Relaxed crystal structures

FeNi4Zn3 (P4/mmm), relaxed in r2SCAN:
{"group": "P4/mmm", "cell": {"a": 3.763, "c": 6.519}, "sites": [["Fe", "1a", 0, 0, 0], ["Zn", "1c", 0.5, 0.5, 0], ["Ni", "4i", 0, 0.5, 0.2445], ["Zn", "1b", 0, 0, 0.5], ["Zn", "1d", 0.5, 0.5, 0.5]]}
